Relaxed structures from a DFT study of Al(CH3)3 adsorbed on Mo(110) precovered with 7.1 F per nm²

They can include metastable forms and reference structures, such as a clean host or a free molecule. Learned potentials proposed many of the starting structures, and made any amorphous part.

A slab (AlC3F8H9Mo64), relaxed in rev-vdW-DF2 with the first 32 atoms held:
85
Lattice="10.9074 0 0 -3.6358 10.2836 0 0 0 25" pbc="T T F"
Mo 0 0 6
Mo 2.727 0 6
Mo 5.454 0 6
Mo 8.181 0 6
Mo -0.909 2.571 6
Mo 1.818 2.571 6
Mo 4.545 2.571 6
Mo 7.272 2.571 6
Mo -1.818 5.142 6
Mo 0.909 5.142 6
Mo 3.636 5.142 6
Mo 6.363 5.142 6
Mo -2.727 7.713 6
Mo 0 7.713 6
Mo 2.727 7.713 6
Mo 5.454 7.713 6
Mo 0.909 1.285 8.226
Mo 3.636 1.285 8.226
Mo 6.363 1.285 8.226
Mo 9.089 1.285 8.226
Mo 0 3.856 8.226
Mo 2.727 3.856 8.226
Mo 5.454 3.856 8.226
Mo 8.181 3.856 8.226
Mo -0.909 6.427 8.226
Mo 1.818 6.427 8.226
Mo 4.545 6.427 8.226
Mo 7.272 6.427 8.226
Mo -1.818 8.998 8.226
Mo 0.909 8.998 8.226
Mo 3.636 8.998 8.226
Mo 6.363 8.998 8.226
Mo 1.808 2.572 10.437
Mo 4.533 2.581 10.419
Mo 7.262 2.571 10.433
Mo 5.448 7.721 10.437
Mo 2.714 0.007 10.466
Mo 10.886 0.015 10.467
Mo 9.995 2.573 10.454
Mo 0.903 5.141 10.487
Mo 3.627 5.145 10.512
Mo 6.348 5.145 10.476
Mo 9.078 5.146 10.496
Mo -0.016 7.722 10.456
Mo 2.715 7.715 10.494
Mo 8.157 7.724 10.485
Mo 1.804 10.281 10.472
Mo 4.538 10.28 10.475
Mo 3.525 1.35 12.601
Mo 6.24 1.346 12.582
Mo 2.77 3.777 12.643
Mo 5.516 3.766 12.649
Mo 0.021 3.871 12.636
Mo 8.222 3.882 12.623
Mo -0.895 6.471 12.628
Mo 4.548 6.498 12.633
Mo 7.121 6.512 12.631
Mo 0.9 9.018 12.647
Mo 3.671 8.989 12.622
Mo -1.849 9.056 12.601
Mo 0.827 1.353 12.672
Mo 9.015 1.353 12.653
Mo 1.632 6.568 12.69
Mo 6.294 9.026 12.685
F 1.529 4.684 14.114
F 4.25 4.71 14.065
F 6.962 4.752 14.12
F -2.135 7.316 14.113
F 2.503 9.957 14.114
F -1.239 4.631 14.155
F 3.231 7.202 14.158
F -0.28 9.932 14.153
H 7.93 1.984 14.497
H 1.88 1.821 14.612
H 6.23 7.907 14.646
Al 10.322 0.421 14.8
C 8.692 1.545 15.203
C 1.122 1.346 15.293
C 6.422 8.786 15.318
H 8.069 0.89 15.834
H 9.034 2.422 15.775
H 1.719 0.616 15.862
H 0.819 2.184 15.943
H 7.316 8.482 15.885
H 5.535 8.786 15.973

A slab (AlC3F8H9Mo64), relaxed in rev-vdW-DF2 with the first 32 atoms held:
85
Lattice="10.9074 0 0 -3.6358 10.2836 0 0 0 25" pbc="T T F"
Mo 0 0 6
Mo 2.727 0 6
Mo 5.454 0 6
Mo 8.181 0 6
Mo -0.909 2.571 6
Mo 1.818 2.571 6
Mo 4.545 2.571 6
Mo 7.272 2.571 6
Mo -1.818 5.142 6
Mo 0.909 5.142 6
Mo 3.636 5.142 6
Mo 6.363 5.142 6
Mo -2.727 7.713 6
Mo 0 7.713 6
Mo 2.727 7.713 6
Mo 5.454 7.713 6
Mo 0.909 1.285 8.226
Mo 3.636 1.285 8.226
Mo 6.363 1.285 8.226
Mo 9.089 1.285 8.226
Mo 0 3.856 8.226
Mo 2.727 3.856 8.226
Mo 5.454 3.856 8.226
Mo 8.181 3.856 8.226
Mo -0.909 6.427 8.226
Mo 1.818 6.427 8.226
Mo 4.545 6.427 8.226
Mo 7.272 6.427 8.226
Mo -1.818 8.998 8.226
Mo 0.909 8.998 8.226
Mo 3.636 8.998 8.226
Mo 6.363 8.998 8.226
Mo 2.731 0.005 10.44
Mo 1.818 2.562 10.445
Mo 6.337 5.142 10.447
Mo -3.618 10.277 10.447
Mo 5.486 0.004 10.458
Mo 8.194 0.013 10.484
Mo 4.515 2.589 10.462
Mo 7.277 2.568 10.471
Mo 9.992 2.58 10.476
Mo 0.909 5.135 10.454
Mo 3.597 5.163 10.53
Mo 9.064 5.16 10.477
Mo 0.011 7.728 10.452
Mo 2.734 7.71 10.509
Mo 5.45 7.716 10.463
Mo 8.156 7.723 10.454
Mo 0.047 3.853 12.543
Mo 3.721 1.221 12.58
Mo 9.258 1.328 12.615
Mo 0.882 1.367 12.613
Mo 5.54 3.797 12.581
Mo -0.984 6.389 12.557
Mo -1.811 8.961 12.643
Mo 0.813 8.993 12.601
Mo 6.201 1.269 12.659
Mo 8.02 3.838 12.715
Mo 2.614 3.91 12.737
Mo 1.678 6.415 12.722
Mo 7.167 6.437 12.653
Mo 4.589 6.491 12.69
Mo 3.686 8.98 12.66
Mo 6.338 9.097 12.684
F 2.471 1.97 14.132
F 4.399 4.718 14.089
F -1.111 4.784 14.076
F 6.854 0.075 14.243
F 8.454 2.397 14.234
F 3.856 7.556 14.31
F 1.227 7.823 14.28
F 1.862 5.091 14.351
H 7.048 5.285 14.582
H -0.803 9.5 14.616
H 5.397 9.87 14.607
Al 7.671 8.067 14.772
C 6.137 9.303 15.222
C 7.301 6.155 15.252
C -1.489 8.9 15.272
H -0.83 8.153 15.735
H 8.185 5.799 15.804
H 6.621 10.092 15.818
H 6.422 6.198 15.916
H 5.479 8.684 15.853
H -1.792 9.654 16.019

A slab (AlC3F8H9Mo64), relaxed in rev-vdW-DF2 with the first 32 atoms held:
85
Lattice="10.9074 0 0 -3.6358 10.2836 0 0 0 25" pbc="T T F"
Mo 0 0 6
Mo 2.727 0 6
Mo 5.454 0 6
Mo 8.181 0 6
Mo -0.909 2.571 6
Mo 1.818 2.571 6
Mo 4.545 2.571 6
Mo 7.272 2.571 6
Mo -1.818 5.142 6
Mo 0.909 5.142 6
Mo 3.636 5.142 6
Mo 6.363 5.142 6
Mo -2.727 7.713 6
Mo 0 7.713 6
Mo 2.727 7.713 6
Mo 5.454 7.713 6
Mo 0.909 1.285 8.226
Mo 3.636 1.285 8.226
Mo 6.363 1.285 8.226
Mo 9.089 1.285 8.226
Mo 0 3.856 8.226
Mo 2.727 3.856 8.226
Mo 5.454 3.856 8.226
Mo 8.181 3.856 8.226
Mo -0.909 6.427 8.226
Mo 1.818 6.427 8.226
Mo 4.545 6.427 8.226
Mo 7.272 6.427 8.226
Mo -1.818 8.998 8.226
Mo 0.909 8.998 8.226
Mo 3.636 8.998 8.226
Mo 6.363 8.998 8.226
Mo 1.806 2.583 10.445
Mo 6.357 5.125 10.449
Mo -0.022 7.724 10.445
Mo 5.441 7.719 10.438
Mo 4.552 10.276 10.445
Mo 2.712 0.013 10.486
Mo 5.439 0.001 10.498
Mo 10.89 0.015 10.47
Mo -0.912 2.58 10.468
Mo 4.546 2.572 10.464
Mo 7.263 2.576 10.477
Mo -1.815 5.152 10.485
Mo 0.888 5.156 10.489
Mo 3.63 5.151 10.462
Mo 2.711 7.729 10.482
Mo 8.168 7.716 10.466
Mo 6.369 1.191 12.576
Mo 3.526 1.428 12.647
Mo 2.78 3.83 12.573
Mo -0.034 3.856 12.642
Mo 8.196 3.869 12.628
Mo 4.637 6.359 12.597
Mo 7.187 6.545 12.566
Mo -1.836 9.022 12.608
Mo 3.629 9.003 12.631
Mo 9.001 1.334 12.697
Mo 0.856 1.363 12.659
Mo 5.406 3.995 12.712
Mo -0.915 6.46 12.665
Mo 1.66 6.54 12.665
Mo 0.874 8.972 12.663
Mo 6.273 9.073 12.665
F 5.122 2.023 14.082
F 1.595 4.729 14.086
F 3.363 7.184 14.078
F -2.202 7.263 14.144
F -0.37 9.838 14.139
F -1.185 4.757 14.171
F 2.381 9.733 14.174
F 6.869 4.037 14.271
H 1.885 1.852 14.617
H 7.94 1.977 14.562
H 6.204 7.913 14.609
Al 10.368 0.406 14.806
C 8.735 1.532 15.215
C 1.153 1.35 15.307
C 6.43 8.773 15.297
H 9.101 2.402 15.783
H 7.318 8.431 15.85
H 1.775 0.635 15.867
H 8.145 0.868 15.869
H 0.836 2.178 15.962
H 5.549 8.787 15.96

A slab (AlC3F8H9Mo64), relaxed in rev-vdW-DF2 with the first 32 atoms held:
85
Lattice="10.9074 0 0 -3.6358 10.2836 0 0 0 25" pbc="T T F"
Mo 0 0 6
Mo 2.727 0 6
Mo 5.454 0 6
Mo 8.181 0 6
Mo -0.909 2.571 6
Mo 1.818 2.571 6
Mo 4.545 2.571 6
Mo 7.272 2.571 6
Mo -1.818 5.142 6
Mo 0.909 5.142 6
Mo 3.636 5.142 6
Mo 6.363 5.142 6
Mo -2.727 7.713 6
Mo 0 7.713 6
Mo 2.727 7.713 6
Mo 5.454 7.713 6
Mo 0.909 1.285 8.226
Mo 3.636 1.285 8.226
Mo 6.363 1.285 8.226
Mo 9.089 1.285 8.226
Mo 0 3.856 8.226
Mo 2.727 3.856 8.226
Mo 5.454 3.856 8.226
Mo 8.181 3.856 8.226
Mo -0.909 6.427 8.226
Mo 1.818 6.427 8.226
Mo 4.545 6.427 8.226
Mo 7.272 6.427 8.226
Mo -1.818 8.998 8.226
Mo 0.909 8.998 8.226
Mo 3.636 8.998 8.226
Mo 6.363 8.998 8.226
Mo 1.821 2.57 10.443
Mo 4.545 2.578 10.427
Mo 7.273 2.576 10.431
Mo -0.012 7.714 10.436
Mo 5.433 7.726 10.447
Mo 2.723 0.015 10.455
Mo 5.451 0.002 10.479
Mo 8.176 0.005 10.468
Mo 10.883 0.015 10.451
Mo -0.901 2.574 10.459
Mo 0.9 5.142 10.494
Mo 3.625 5.146 10.515
Mo 6.345 5.147 10.478
Mo 9.08 5.146 10.496
Mo 2.709 7.713 10.504
Mo 8.159 7.725 10.483
Mo -1.906 8.964 12.536
Mo 3.566 1.312 12.637
Mo 6.289 1.34 12.583
Mo 9.063 1.375 12.628
Mo 2.788 3.759 12.64
Mo 5.516 3.777 12.637
Mo 0.032 3.864 12.628
Mo 8.226 3.892 12.618
Mo 4.53 6.502 12.641
Mo 7.106 6.516 12.648
Mo 0.845 9.004 12.602
Mo 0.901 1.291 12.659
Mo -0.897 6.456 12.661
Mo 1.614 6.576 12.685
Mo 3.685 9.031 12.691
Mo 6.254 9.038 12.695
F 1.54 4.63 14.119
F -1.22 4.689 14.138
F 4.265 4.737 14.062
F 6.97 4.786 14.111
F -2.14 7.335 14.133
F 3.235 7.266 14.156
F 2.953 10.245 14.24
F 0.271 10.238 14.255
H 8.037 2.092 14.543
H 1.96 1.77 14.609
H 6.174 7.918 14.651
Al 10.36 0.432 14.781
C 8.828 1.667 15.214
C 1.216 1.25 15.27
C 6.373 8.81 15.304
H 9.255 2.547 15.719
H 1.814 0.482 15.782
H 8.223 1.066 15.914
H 7.252 8.497 15.89
H 5.478 8.852 15.946
H 0.939 2.052 15.975

A slab (AlC3F8H9Mo64), relaxed in rev-vdW-DF2 with the first 32 atoms held:
85
Lattice="10.9074 0 0 -3.6358 10.2836 0 0 0 25" pbc="T T F"
Mo 0 0 6
Mo 2.727 0 6
Mo 5.454 0 6
Mo 8.181 0 6
Mo -0.909 2.571 6
Mo 1.818 2.571 6
Mo 4.545 2.571 6
Mo 7.272 2.571 6
Mo -1.818 5.142 6
Mo 0.909 5.142 6
Mo 3.636 5.142 6
Mo 6.363 5.142 6
Mo -2.727 7.713 6
Mo 0 7.713 6
Mo 2.727 7.713 6
Mo 5.454 7.713 6
Mo 0.909 1.285 8.226
Mo 3.636 1.285 8.226
Mo 6.363 1.285 8.226
Mo 9.089 1.285 8.226
Mo 0 3.856 8.226
Mo 2.727 3.856 8.226
Mo 5.454 3.856 8.226
Mo 8.181 3.856 8.226
Mo -0.909 6.427 8.226
Mo 1.818 6.427 8.226
Mo 4.545 6.427 8.226
Mo 7.272 6.427 8.226
Mo -1.818 8.998 8.226
Mo 0.909 8.998 8.226
Mo 3.636 8.998 8.226
Mo 6.363 8.998 8.226
Mo 2.704 0.018 10.443
Mo 1.809 2.569 10.435
Mo 4.537 2.568 10.435
Mo 7.28 2.564 10.429
Mo -0.013 7.721 10.441
Mo 5.454 7.723 10.43
Mo 5.444 0.009 10.481
Mo 8.172 0.007 10.478
Mo 10.884 0.016 10.482
Mo -0.903 2.568 10.465
Mo 0.895 5.147 10.487
Mo 6.348 5.139 10.478
Mo 9.083 5.147 10.499
Mo 3.623 5.155 10.494
Mo 2.715 7.722 10.495
Mo 8.158 7.724 10.487
Mo 6.264 1.305 12.64
Mo 3.568 1.387 12.622
Mo 5.528 3.799 12.582
Mo 0.032 3.852 12.625
Mo 2.737 3.861 12.602
Mo 8.218 3.879 12.609
Mo 4.541 6.49 12.623
Mo 7.135 6.559 12.639
Mo -1.803 9 12.594
Mo 3.669 8.951 12.626
Mo 0.817 9.054 12.602
Mo 0.936 1.308 12.672
Mo 8.986 1.361 12.666
Mo -0.886 6.471 12.672
Mo 1.616 6.531 12.694
Mo 6.264 9.04 12.699
F 4.263 4.699 14.031
F -1.219 4.691 14.124
F 1.543 4.725 14.133
F 6.98 4.771 14.093
F 3.22 7.202 14.137
F 2.377 9.746 14.092
F -2.158 7.312 14.15
F 4.862 1.725 14.283
H 7.969 2.024 14.531
H 6.185 7.925 14.649
H 1.934 1.797 14.658
Al 10.365 0.438 14.793
C 8.738 1.568 15.216
C 1.173 1.323 15.331
C 6.415 8.806 15.308
H 9.107 2.436 15.786
H 1.755 0.578 15.897
H 8.119 0.921 15.859
H 7.305 8.479 15.866
H 0.879 2.155 15.994
H 5.537 8.842 15.974

A slab (AlC3F8H9Mo64), relaxed in rev-vdW-DF2 with the first 32 atoms held:
85
Lattice="10.9074 0 0 -3.6358 10.2836 0 0 0 25" pbc="T T F"
Mo 0 0 6
Mo 2.727 0 6
Mo 5.454 0 6
Mo 8.181 0 6
Mo -0.909 2.571 6
Mo 1.818 2.571 6
Mo 4.545 2.571 6
Mo 7.272 2.571 6
Mo -1.818 5.142 6
Mo 0.909 5.142 6
Mo 3.636 5.142 6
Mo 6.363 5.142 6
Mo -2.727 7.713 6
Mo 0 7.713 6
Mo 2.727 7.713 6
Mo 5.454 7.713 6
Mo 0.909 1.285 8.226
Mo 3.636 1.285 8.226
Mo 6.363 1.285 8.226
Mo 9.089 1.285 8.226
Mo 0 3.856 8.226
Mo 2.727 3.856 8.226
Mo 5.454 3.856 8.226
Mo 8.181 3.856 8.226
Mo -0.909 6.427 8.226
Mo 1.818 6.427 8.226
Mo 4.545 6.427 8.226
Mo 7.272 6.427 8.226
Mo -1.818 8.998 8.226
Mo 0.909 8.998 8.226
Mo 3.636 8.998 8.226
Mo 6.363 8.998 8.226
Mo 2.723 0.004 10.469
Mo 5.457 0 10.47
Mo 8.177 -0.001 10.471
Mo 1.815 2.567 10.476
Mo 4.536 2.58 10.47
Mo 7.276 2.568 10.464
Mo 9.995 2.569 10.467
Mo -1.812 5.141 10.463
Mo 0.904 5.144 10.465
Mo 3.639 5.135 10.469
Mo 6.362 5.149 10.468
Mo -2.724 7.714 10.472
Mo 0.004 7.714 10.465
Mo 2.722 7.714 10.468
Mo 5.459 7.706 10.47
Mo -3.633 10.279 10.471
Mo 0.74 1.249 12.649
Mo 3.805 1.3 12.647
Mo 6.322 1.455 12.647
Mo 0.033 3.709 12.643
Mo 8.124 4.008 12.629
Mo 1.87 6.284 12.624
Mo -0.932 6.583 12.646
Mo -1.658 9.026 12.645
Mo 9.129 1.11 12.655
Mo 2.55 3.836 12.666
Mo 5.628 3.879 12.654
Mo 4.383 6.411 12.652
Mo 7.457 6.446 12.659
Mo 3.682 8.828 12.654
Mo 6.196 8.977 12.654
Mo 0.867 9.173 12.659
F 1.373 0.008 14.23
F 7.708 1.236 14.215
F 3.217 2.558 14.219
F 4.993 5.138 14.226
F 0.522 6.594 14.201
F 6.818 7.713 14.222
F 2.287 9.042 14.219
F 9.423 3.672 14.314
H 1.099 4.161 14.814
H -1.637 6.534 15.654
C 0.915 4.067 15.924
H 1.435 3.148 16.237
Al -1.063 4.05 16.239
H 7.805 5.655 16.159
H 1.442 4.931 16.36
C -2.023 5.773 16.358
H 9.569 1.513 16.687
H 8.018 2.345 16.935
C 9.107 2.432 17.084
H -1.944 6.228 17.36
H 9.284 2.43 18.172

A slab (AlC3F8H9Mo64), relaxed in rev-vdW-DF2 with the first 32 atoms held:
85
Lattice="10.9074 0 0 -3.6358 10.2836 0 0 0 27.5" pbc="T T F"
Mo 0 0 6
Mo 2.727 0 6
Mo 5.454 0 6
Mo 8.181 0 6
Mo -0.909 2.571 6
Mo 1.818 2.571 6
Mo 4.545 2.571 6
Mo 7.272 2.571 6
Mo -1.818 5.142 6
Mo 0.909 5.142 6
Mo 3.636 5.142 6
Mo 6.363 5.142 6
Mo -2.727 7.713 6
Mo 0 7.713 6
Mo 2.727 7.713 6
Mo 5.454 7.713 6
Mo 0.909 1.285 8.226
Mo 3.636 1.285 8.226
Mo 6.363 1.285 8.226
Mo 9.089 1.285 8.226
Mo 0 3.856 8.226
Mo 2.727 3.856 8.226
Mo 5.454 3.856 8.226
Mo 8.181 3.856 8.226
Mo -0.909 6.427 8.226
Mo 1.818 6.427 8.226
Mo 4.545 6.427 8.226
Mo 7.272 6.427 8.226
Mo -1.818 8.998 8.226
Mo 0.909 8.998 8.226
Mo 3.636 8.998 8.226
Mo 6.363 8.998 8.226
Mo 2.725 0.005 10.472
Mo 5.458 -0.001 10.473
Mo 8.174 0 10.468
Mo 1.82 2.566 10.469
Mo 4.542 2.576 10.471
Mo 7.277 2.57 10.47
Mo 9.992 2.572 10.469
Mo -1.811 5.142 10.47
Mo 0.903 5.142 10.47
Mo 3.638 5.136 10.469
Mo 6.36 5.147 10.469
Mo -2.728 7.719 10.471
Mo 0.007 7.713 10.473
Mo 2.719 7.713 10.47
Mo 5.457 7.707 10.468
Mo -3.634 10.278 10.469
Mo 9.123 1.118 12.65
Mo 3.679 8.828 12.647
Mo 0.731 1.267 12.65
Mo 3.807 1.307 12.655
Mo 6.323 1.458 12.656
Mo 0.037 3.688 12.651
Mo 2.552 3.835 12.654
Mo 5.626 3.876 12.652
Mo 8.142 4.026 12.653
Mo 1.857 6.256 12.652
Mo 4.373 6.405 12.652
Mo 7.444 6.447 12.651
Mo -0.947 6.596 12.654
Mo -1.648 9.016 12.652
Mo 6.188 8.978 12.654
Mo 0.868 9.174 12.668
F 7.722 1.282 14.229
F 3.172 2.568 14.232
F -1.362 3.859 14.226
F 5.001 5.143 14.227
F 0.458 6.436 14.227
F 6.821 7.715 14.226
F 2.3 9.002 14.222
F -2.316 10.274 14.218
H 4.017 0.13 15.781
H 0.581 8.716 16.287
H -1.035 9.489 16.3
C 0.036 9.647 16.503
H 2.101 1.861 18.247
Al 3.963 0.052 18.331
C 2.777 1.459 19.016
H 2.765 10.157 19.066
H 1.989 8.589 19.287
H 3.353 2.302 19.434
C 1.831 9.672 19.403
H 2.148 1.082 19.84
H 1.729 9.892 20.476

A slab (F8Mo64), relaxed in rev-vdW-DF2 with the first 32 atoms held:
72
Lattice="10.9074 0 0 -3.6358 10.2836 0 0 0 25" pbc="T T F"
Mo 0 0 6
Mo 2.727 0 6
Mo 5.454 0 6
Mo 8.181 0 6
Mo -0.909 2.571 6
Mo 1.818 2.571 6
Mo 4.545 2.571 6
Mo 7.272 2.571 6
Mo -1.818 5.142 6
Mo 0.909 5.142 6
Mo 3.636 5.142 6
Mo 6.363 5.142 6
Mo -2.727 7.713 6
Mo 0 7.713 6
Mo 2.727 7.713 6
Mo 5.454 7.713 6
Mo 0.909 1.285 8.226
Mo 3.636 1.285 8.226
Mo 6.363 1.285 8.226
Mo 9.089 1.285 8.226
Mo 0 3.856 8.226
Mo 2.727 3.856 8.226
Mo 5.454 3.856 8.226
Mo 8.181 3.856 8.226
Mo -0.909 6.427 8.226
Mo 1.818 6.427 8.226
Mo 4.545 6.427 8.226
Mo 7.272 6.427 8.226
Mo -1.818 8.998 8.226
Mo 0.909 8.998 8.226
Mo 3.636 8.998 8.226
Mo 6.363 8.998 8.226
Mo 2.724 0.014 10.435
Mo 10.906 0.001 10.433
Mo 1.819 2.563 10.445
Mo 6.335 5.142 10.443
Mo -2.726 7.713 10.426
Mo 0.013 7.723 10.45
Mo 5.443 7.726 10.434
Mo 8.186 0.029 10.486
Mo 4.516 2.59 10.463
Mo 7.276 2.571 10.48
Mo 9.987 2.579 10.486
Mo 0.904 5.142 10.453
Mo 9.08 5.144 10.468
Mo 3.601 5.164 10.525
Mo 2.741 7.72 10.544
Mo 1.852 10.276 10.489
Mo 0.047 3.85 12.545
Mo 7.183 6.461 12.536
Mo -1.807 8.929 12.547
Mo 3.715 1.222 12.6
Mo 0.863 1.34 12.634
Mo 9.272 1.281 12.644
Mo 5.538 3.81 12.594
Mo -1.041 6.406 12.61
Mo 0.736 8.998 12.643
Mo 6.36 9.056 12.578
Mo 6.19 1.285 12.676
Mo 2.627 3.923 12.712
Mo 8.022 3.884 12.726
Mo 1.67 6.409 12.673
Mo 4.637 6.504 12.737
Mo 3.802 9.006 12.731
F 2.468 2.041 14.107
F 4.345 4.715 14.078
F -1.134 4.765 14.072
F 6.799 0.051 14.249
F 8.392 2.377 14.197
F 1.416 7.867 14.229
F 1.783 5.038 14.307
F 4.06 7.627 14.37
